Relaxed structures from a DFT study of Ta(HI)N adsorbed on N-terminated ε-TaN(10-11)

They can include metastable forms and reference structures, such as a clean host or a free molecule. Learned potentials proposed many of the starting structures, and made any amorphous part.

A slab (HIN49Ta49), relaxed in rev-vdW-DF2 with the first 56 atoms held:
100
Lattice="10.7408 0 0 0 10.4199 0 0 0 27.5" pbc="T T F"
N 3.712 1.023 6
N 9.083 3.628 6
N 3.712 6.233 6
N 9.083 8.838 6
Ta 5.541 0 6.553
Ta 0.17 2.605 6.553
Ta 5.541 5.21 6.553
Ta 0.17 7.815 6.553
Ta 2.224 0 6.961
N 7.594 0.559 6.961
Ta 7.594 2.605 6.961
N 2.224 3.164 6.961
Ta 2.224 5.21 6.961
N 7.594 5.769 6.961
Ta 7.594 7.815 6.961
N 2.224 8.374 6.961
Ta 9.648 0 7.369
Ta 4.277 2.605 7.369
Ta 9.648 5.21 7.369
Ta 4.277 7.815 7.369
N 0.735 1.023 7.922
N 6.106 3.628 7.922
N 0.735 6.233 7.922
N 6.106 8.838 7.922
N 5.292 1.023 8.447
N 10.662 3.628 8.447
N 5.292 6.233 8.447
N 10.662 8.838 8.447
Ta 7.12 0 9
Ta 1.75 2.605 9
Ta 7.12 5.21 9
Ta 1.75 7.815 9
Ta 3.803 0 9.408
N 9.174 0.559 9.408
Ta 9.174 2.605 9.408
N 3.803 3.164 9.408
Ta 3.803 5.21 9.408
N 9.174 5.769 9.408
Ta 9.174 7.815 9.408
N 3.803 8.374 9.408
Ta 0.486 0 9.816
Ta 5.857 2.605 9.816
Ta 0.486 5.21 9.816
Ta 5.857 7.815 9.816
N 2.315 1.023 10.369
N 7.685 3.628 10.369
N 2.315 6.233 10.369
N 7.685 8.838 10.369
N 6.872 1.023 10.894
N 1.501 3.628 10.894
N 6.872 6.233 10.894
N 1.501 8.838 10.894
Ta 8.7 0 11.447
Ta 3.33 2.605 11.447
Ta 8.7 5.21 11.447
Ta 3.33 7.815 11.447
N 0.007 0.551 11.844
N 5.389 3.17 11.826
Ta 0.025 7.792 11.85
Ta 0.013 2.596 11.855
Ta 5.383 5.213 11.861
N 0.017 5.754 11.863
N 5.388 8.368 11.859
Ta 5.404 10.408 11.872
Ta 7.444 2.587 12.266
Ta 2.07 5.218 12.272
Ta 7.444 7.811 12.268
Ta 2.06 10.409 12.265
N 3.881 1.011 12.78
N 9.266 3.633 12.796
N 3.892 6.243 12.806
N 9.281 8.828 12.788
N 3.026 3.615 13.327
N 8.415 6.204 13.343
N 8.438 0.98 13.371
N 3.06 8.832 13.355
Ta 4.876 2.637 13.829
Ta 10.354 5.189 13.943
Ta 4.985 7.841 13.937
Ta 10.369 10.397 13.913
N 6.928 3.18 14.236
N 1.636 0.549 14.345
Ta 1.501 2.569 14.265
Ta 6.87 5.223 14.319
N 1.63 5.795 14.318
Ta 1.506 7.804 14.273
N 7.017 8.404 14.323
Ta 6.901 10.397 14.315
Ta 3.723 0.074 14.595
Ta 3.74 5.229 14.637
Ta 9.103 7.829 14.593
Ta 9.098 2.57 14.737
N 5.386 6.237 15.148
N 0.039 3.549 15.169
N 0.011 8.777 15.159
N 5.411 1.089 15.288
Ta 6.428 2.647 16.136
N 8.118 1.859 16.321
I 3.88 3.745 17.285
H 4.094 4.463 18.902

A slab (HIN49Ta49), relaxed in rev-vdW-DF2 with the first 56 atoms held:
100
Lattice="10.7408 0 0 0 10.4199 0 0 0 27.5" pbc="T T F"
N 3.712 1.023 6
N 9.083 3.628 6
N 3.712 6.233 6
N 9.083 8.838 6
Ta 5.541 0 6.553
Ta 0.17 2.605 6.553
Ta 5.541 5.21 6.553
Ta 0.17 7.815 6.553
Ta 2.224 0 6.961
N 7.594 0.559 6.961
Ta 7.594 2.605 6.961
N 2.224 3.164 6.961
Ta 2.224 5.21 6.961
N 7.594 5.769 6.961
Ta 7.594 7.815 6.961
N 2.224 8.374 6.961
Ta 9.648 0 7.369
Ta 4.277 2.605 7.369
Ta 9.648 5.21 7.369
Ta 4.277 7.815 7.369
N 0.735 1.023 7.922
N 6.106 3.628 7.922
N 0.735 6.233 7.922
N 6.106 8.838 7.922
N 5.292 1.023 8.447
N 10.662 3.628 8.447
N 5.292 6.233 8.447
N 10.662 8.838 8.447
Ta 7.12 0 9
Ta 1.75 2.605 9
Ta 7.12 5.21 9
Ta 1.75 7.815 9
Ta 3.803 0 9.408
N 9.174 0.559 9.408
Ta 9.174 2.605 9.408
N 3.803 3.164 9.408
Ta 3.803 5.21 9.408
N 9.174 5.769 9.408
Ta 9.174 7.815 9.408
N 3.803 8.374 9.408
Ta 0.486 0 9.816
Ta 5.857 2.605 9.816
Ta 0.486 5.21 9.816
Ta 5.857 7.815 9.816
N 2.315 1.023 10.369
N 7.685 3.628 10.369
N 2.315 6.233 10.369
N 7.685 8.838 10.369
N 6.872 1.023 10.894
N 1.501 3.628 10.894
N 6.872 6.233 10.894
N 1.501 8.838 10.894
Ta 8.7 0 11.447
Ta 3.33 2.605 11.447
Ta 8.7 5.21 11.447
Ta 3.33 7.815 11.447
Ta 5.39 5.207 11.85
N 0.018 5.788 11.798
Ta 5.387 10.413 11.846
N 0.011 0.544 11.87
Ta 0.029 2.584 11.86
N 5.384 3.167 11.859
Ta 0.007 7.818 11.86
N 5.385 8.372 11.857
Ta 7.44 2.601 12.268
Ta 2.085 5.201 12.253
Ta 7.444 7.824 12.275
Ta 2.061 10.414 12.268
N 3.897 1.02 12.791
N 9.286 3.615 12.806
N 3.919 6.234 12.795
N 9.25 8.839 12.825
N 3.037 3.586 13.341
N 8.423 6.192 13.317
N 3.035 8.814 13.343
N 8.416 1.001 13.377
Ta 10.409 5.195 13.838
Ta 4.964 2.64 13.927
Ta 4.985 7.822 13.948
Ta 10.336 10.382 13.95
Ta 6.844 0.01 14.257
N 1.613 0.58 14.324
Ta 1.486 2.598 14.299
N 6.981 3.212 14.299
N 1.665 5.793 14.283
Ta 1.478 7.805 14.263
N 6.976 8.433 14.288
Ta 6.96 5.234 14.47
Ta 3.715 0.045 14.594
Ta 3.74 5.238 14.607
Ta 9.019 2.719 14.653
Ta 9.01 7.663 14.722
N 5.357 0.988 15.16
N 5.331 6.212 15.195
N 10.705 8.722 15.164
N 0.046 3.645 15.29
N 8.134 6.301 16.011
Ta 9.487 5.024 16.342
I 1.414 4.965 17.694
H 1.294 6.097 18.913

A slab (HIN49Ta49), relaxed in rev-vdW-DF2 with the first 56 atoms held:
100
Lattice="10.7408 0 0 0 10.4199 0 0 0 27.5" pbc="T T F"
N 3.712 1.023 6
N 9.083 3.628 6
N 3.712 6.233 6
N 9.083 8.838 6
Ta 5.541 0 6.553
Ta 0.17 2.605 6.553
Ta 5.541 5.21 6.553
Ta 0.17 7.815 6.553
Ta 2.224 0 6.961
N 7.594 0.559 6.961
Ta 7.594 2.605 6.961
N 2.224 3.164 6.961
Ta 2.224 5.21 6.961
N 7.594 5.769 6.961
Ta 7.594 7.815 6.961
N 2.224 8.374 6.961
Ta 9.648 0 7.369
Ta 4.277 2.605 7.369
Ta 9.648 5.21 7.369
Ta 4.277 7.815 7.369
N 0.735 1.023 7.922
N 6.106 3.628 7.922
N 0.735 6.233 7.922
N 6.106 8.838 7.922
N 5.292 1.023 8.447
N 10.662 3.628 8.447
N 5.292 6.233 8.447
N 10.662 8.838 8.447
Ta 7.12 0 9
Ta 1.75 2.605 9
Ta 7.12 5.21 9
Ta 1.75 7.815 9
Ta 3.803 0 9.408
N 9.174 0.559 9.408
Ta 9.174 2.605 9.408
N 3.803 3.164 9.408
Ta 3.803 5.21 9.408
N 9.174 5.769 9.408
Ta 9.174 7.815 9.408
N 3.803 8.374 9.408
Ta 0.486 0 9.816
Ta 5.857 2.605 9.816
Ta 0.486 5.21 9.816
Ta 5.857 7.815 9.816
N 2.315 1.023 10.369
N 7.685 3.628 10.369
N 2.315 6.233 10.369
N 7.685 8.838 10.369
N 6.872 1.023 10.894
N 1.501 3.628 10.894
N 6.872 6.233 10.894
N 1.501 8.838 10.894
Ta 8.7 0 11.447
Ta 3.33 2.605 11.447
Ta 8.7 5.21 11.447
Ta 3.33 7.815 11.447
N 0.019 0.565 11.834
N 5.38 8.364 11.841
Ta 0.017 2.605 11.861
N 5.382 3.148 11.863
Ta 5.396 5.185 11.851
N 0.017 5.776 11.86
Ta 0.032 7.811 11.873
Ta 5.386 10.409 11.851
Ta 7.433 2.609 12.267
Ta 2.068 5.21 12.278
Ta 7.433 7.806 12.263
Ta 2.07 10.407 12.267
N 3.897 1.025 12.793
N 9.27 3.636 12.805
N 3.908 6.217 12.786
N 9.256 8.834 12.789
N 8.396 1.016 13.325
N 3.034 3.597 13.348
N 3.072 8.79 13.325
N 8.429 6.225 13.351
Ta 10.255 0.054 13.855
Ta 4.974 2.586 13.943
Ta 10.358 5.244 13.943
Ta 4.995 7.788 13.901
N 1.575 0.588 14.266
N 6.999 3.185 14.325
Ta 6.879 5.197 14.271
N 1.652 5.817 14.347
N 7.002 8.367 14.336
Ta 6.873 10.387 14.26
Ta 1.504 2.626 14.361
Ta 1.582 7.821 14.391
Ta 9.1 2.652 14.604
Ta 3.733 5.222 14.596
Ta 9.078 7.893 14.593
Ta 3.749 10.354 14.669
N 5.398 0.927 15.167
N 10.728 3.64 15.176
N 5.383 6.178 15.154
N 10.709 8.901 15.312
N 2.682 9.22 16.025
Ta 1.144 10.301 16.148
I 1.328 1.915 18.013
H 1.022 1.296 19.628

A slab (HIN49Ta49), relaxed in rev-vdW-DF2 with the first 56 atoms held:
100
Lattice="10.7408 0 0 0 10.4199 0 0 0 27.5" pbc="T T F"
N 3.712 1.023 6
N 9.083 3.628 6
N 3.712 6.233 6
N 9.083 8.838 6
Ta 5.541 0 6.553
Ta 0.17 2.605 6.553
Ta 5.541 5.21 6.553
Ta 0.17 7.815 6.553
Ta 2.224 0 6.961
N 7.594 0.559 6.961
Ta 7.594 2.605 6.961
N 2.224 3.164 6.961
Ta 2.224 5.21 6.961
N 7.594 5.769 6.961
Ta 7.594 7.815 6.961
N 2.224 8.374 6.961
Ta 9.648 0 7.369
Ta 4.277 2.605 7.369
Ta 9.648 5.21 7.369
Ta 4.277 7.815 7.369
N 0.735 1.023 7.922
N 6.106 3.628 7.922
N 0.735 6.233 7.922
N 6.106 8.838 7.922
N 5.292 1.023 8.447
N 10.662 3.628 8.447
N 5.292 6.233 8.447
N 10.662 8.838 8.447
Ta 7.12 0 9
Ta 1.75 2.605 9
Ta 7.12 5.21 9
Ta 1.75 7.815 9
Ta 3.803 0 9.408
N 9.174 0.559 9.408
Ta 9.174 2.605 9.408
N 3.803 3.164 9.408
Ta 3.803 5.21 9.408
N 9.174 5.769 9.408
Ta 9.174 7.815 9.408
N 3.803 8.374 9.408
Ta 0.486 0 9.816
Ta 5.857 2.605 9.816
Ta 0.486 5.21 9.816
Ta 5.857 7.815 9.816
N 2.315 1.023 10.369
N 7.685 3.628 10.369
N 2.315 6.233 10.369
N 7.685 8.838 10.369
N 6.872 1.023 10.894
N 1.501 3.628 10.894
N 6.872 6.233 10.894
N 1.501 8.838 10.894
Ta 8.7 0 11.447
Ta 3.33 2.605 11.447
Ta 8.7 5.21 11.447
Ta 3.33 7.815 11.447
N 0.02 0.56 11.848
N 0.007 5.771 11.837
Ta 0.025 2.599 11.862
N 5.382 3.162 11.852
Ta 5.382 5.205 11.861
Ta 0.016 7.814 11.862
N 5.391 8.354 11.871
Ta 5.401 10.393 11.85
Ta 2.082 0.002 12.264
Ta 7.431 2.601 12.269
Ta 2.073 5.184 12.253
Ta 7.454 7.824 12.289
N 3.925 1.011 12.787
N 9.254 3.618 12.785
N 3.884 6.231 12.808
N 9.271 8.852 12.812
N 8.424 1.011 13.342
N 3.078 3.598 13.345
N 3.045 8.808 13.34
N 8.39 6.206 13.362
Ta 10.363 0.045 13.917
Ta 4.988 2.593 13.929
Ta 10.261 5.214 13.858
Ta 4.985 7.806 13.948
N 1.565 5.761 14.232
N 1.673 0.602 14.313
Ta 1.541 2.599 14.281
N 7.004 3.172 14.34
Ta 6.821 5.183 14.272
Ta 1.506 7.825 14.286
N 7.022 8.404 14.339
Ta 6.882 10.408 14.274
Ta 3.74 0.028 14.596
Ta 9.108 2.63 14.596
Ta 3.65 5.201 14.695
Ta 9.161 7.821 14.673
N 0.064 8.9 15.118
N 5.386 0.963 15.165
N 5.346 6.156 15.175
N 0.038 3.615 15.316
N 10.204 6.346 15.7
Ta 1.004 5.185 16.149
I 2.814 5.446 18.194
H 2.114 5.192 19.809

A slab (HIN49Ta49), relaxed in rev-vdW-DF2 with the first 56 atoms held:
100
Lattice="10.7408 0 0 0 10.4199 0 0 0 27.5" pbc="T T F"
N 3.712 1.023 6
N 9.083 3.628 6
N 3.712 6.233 6
N 9.083 8.838 6
Ta 5.541 0 6.553
Ta 0.17 2.605 6.553
Ta 5.541 5.21 6.553
Ta 0.17 7.815 6.553
Ta 2.224 0 6.961
N 7.594 0.559 6.961
Ta 7.594 2.605 6.961
N 2.224 3.164 6.961
Ta 2.224 5.21 6.961
N 7.594 5.769 6.961
Ta 7.594 7.815 6.961
N 2.224 8.374 6.961
Ta 9.648 0 7.369
Ta 4.277 2.605 7.369
Ta 9.648 5.21 7.369
Ta 4.277 7.815 7.369
N 0.735 1.023 7.922
N 6.106 3.628 7.922
N 0.735 6.233 7.922
N 6.106 8.838 7.922
N 5.292 1.023 8.447
N 10.662 3.628 8.447
N 5.292 6.233 8.447
N 10.662 8.838 8.447
Ta 7.12 0 9
Ta 1.75 2.605 9
Ta 7.12 5.21 9
Ta 1.75 7.815 9
Ta 3.803 0 9.408
N 9.174 0.559 9.408
Ta 9.174 2.605 9.408
N 3.803 3.164 9.408
Ta 3.803 5.21 9.408
N 9.174 5.769 9.408
Ta 9.174 7.815 9.408
N 3.803 8.374 9.408
Ta 0.486 0 9.816
Ta 5.857 2.605 9.816
Ta 0.486 5.21 9.816
Ta 5.857 7.815 9.816
N 2.315 1.023 10.369
N 7.685 3.628 10.369
N 2.315 6.233 10.369
N 7.685 8.838 10.369
N 6.872 1.023 10.894
N 1.501 3.628 10.894
N 6.872 6.233 10.894
N 1.501 8.838 10.894
Ta 8.7 0 11.447
Ta 3.33 2.605 11.447
Ta 8.7 5.21 11.447
Ta 3.33 7.815 11.447
N 0.01 0.548 11.841
N 5.389 3.17 11.834
Ta 0.016 2.594 11.851
Ta 5.387 5.21 11.861
N 0.012 5.753 11.863
Ta 0.025 7.79 11.85
N 5.388 8.381 11.861
Ta 5.403 10.416 11.873
Ta 7.44 2.592 12.266
Ta 2.063 5.214 12.267
Ta 7.438 7.815 12.278
Ta 2.063 10.411 12.263
N 3.885 1.02 12.789
N 9.267 3.63 12.793
N 3.9 6.241 12.805
N 9.278 8.822 12.786
N 8.443 0.975 13.325
N 3.026 3.62 13.325
N 8.404 6.201 13.348
N 3.059 8.831 13.351
Ta 4.884 2.659 13.855
Ta 10.344 5.191 13.943
Ta 4.987 7.849 13.943
Ta 10.366 10.392 13.901
N 1.632 0.551 14.336
Ta 1.503 2.571 14.26
N 6.945 3.193 14.265
N 1.629 5.789 14.325
Ta 1.509 7.802 14.27
N 7.022 8.423 14.347
Ta 6.952 0.006 14.391
Ta 6.874 5.23 14.361
Ta 3.707 0.078 14.593
Ta 3.73 5.257 14.605
Ta 9.104 7.827 14.596
Ta 9.12 2.538 14.668
N 0.028 3.532 15.167
N 5.357 6.244 15.177
N 0.013 8.783 15.154
N 5.338 1.086 15.313
N 8.052 1.406 16.024
Ta 6.514 2.487 16.148
I 6.716 4.511 18.021
H 6.414 3.883 19.634
